FrTl2NbSe2S2 (Fmm2)

FrTl2NbSe2S2 was derived from FrTl2NbS4 (I-42m; itself a constructed crystal) by replacing 50% of the S by Se in an ordered pattern.

Structure relaxed by r2SCAN in our DFT code. Also run on that structure: the hybrid HSE06 (our DFT code). Relaxed separately: PBEsol (our DFT code).

Computing times, on virtual CPUs of a shared AMD EPYC server
Method | k-points | One run
r2SCAN (our DFT code) | 5×5×5 | 2.1 min on 1 CPU
PBEsol (our DFT code) | 5×5×5 | 83 s on 1 CPU
r2SCAN+D3(BJ)-ATM (our DFT code) | 5×5×5 | 74 s on 1 CPU
mBEEF (VASP) | 5×5×5 | not given
HSE06 (our DFT code) | 3×3×3 | 70 s on 2 CPUs
DD-r2SCANH (our DFT code) | 3×3×3 | 70 s on 2 CPUs
One run is the wall time to compute the 8-atom cell from scratch, at fixed geometry with those k-points, plus any analysis of its bands, orbitals and charges, which differs between methods. One run of DD-r2SCANH (our DFT code) leaves out the run for its permittivity.

Spin-orbit coupling is left out of the properties listed below, though the crystal holds Tl. The formation energy's elemental references include the S8 molecule.

The crystal is orthorhombic (Fmm2). Its primitive cell in JSON:
{"lattice_angstrom": [[0.0, 4.4092, -5.9235], [0.0, 4.4092, 5.9235], [5.1538, -4.4092, 0.0]], "species": ["S", "S", "Se", "Se", "Nb", "Tl", "Tl", "Fr"], "fractional": [[0.5505, 0.5505, 0.3524], [0.198, 0.198, 0.6476], [0.4857, 0.8429, 0.0], [0.8429, 0.4857, 0.0], [0.5267, 0.5267, 0.0], [0.4312, 0.9312, 0.5], [0.9312, 0.4312, 0.5], [0.0339, 0.0339, 0.0]]}

Property | r2SCAN | HSE06 | PBEsol
Band gap (eV) | 2.12 | 2.53 | 1.62
Formation energy (eV/atom) | −0.978 | n/a | −0.768
Volume per atom (Å³) | 33.65 | n/a | 31.58
Bulk modulus (GPa) | n/a | n/a | 21
Harmonic-mean electron mass (m_e) | 0.683 | n/a | 0.554
Harmonic-mean hole mass (m_e) | 0.60 | n/a | 0.49

In r2SCAN the gap is direct; the valence edge is mainly Se p.

At 0 K, r2SCAN finds a vibration that is very soft or unstable. Its r2SCAN energy of mixing from FrTl2NbS4 and FrTl2NbSe4 in the I-42m structure is −14 meV/atom.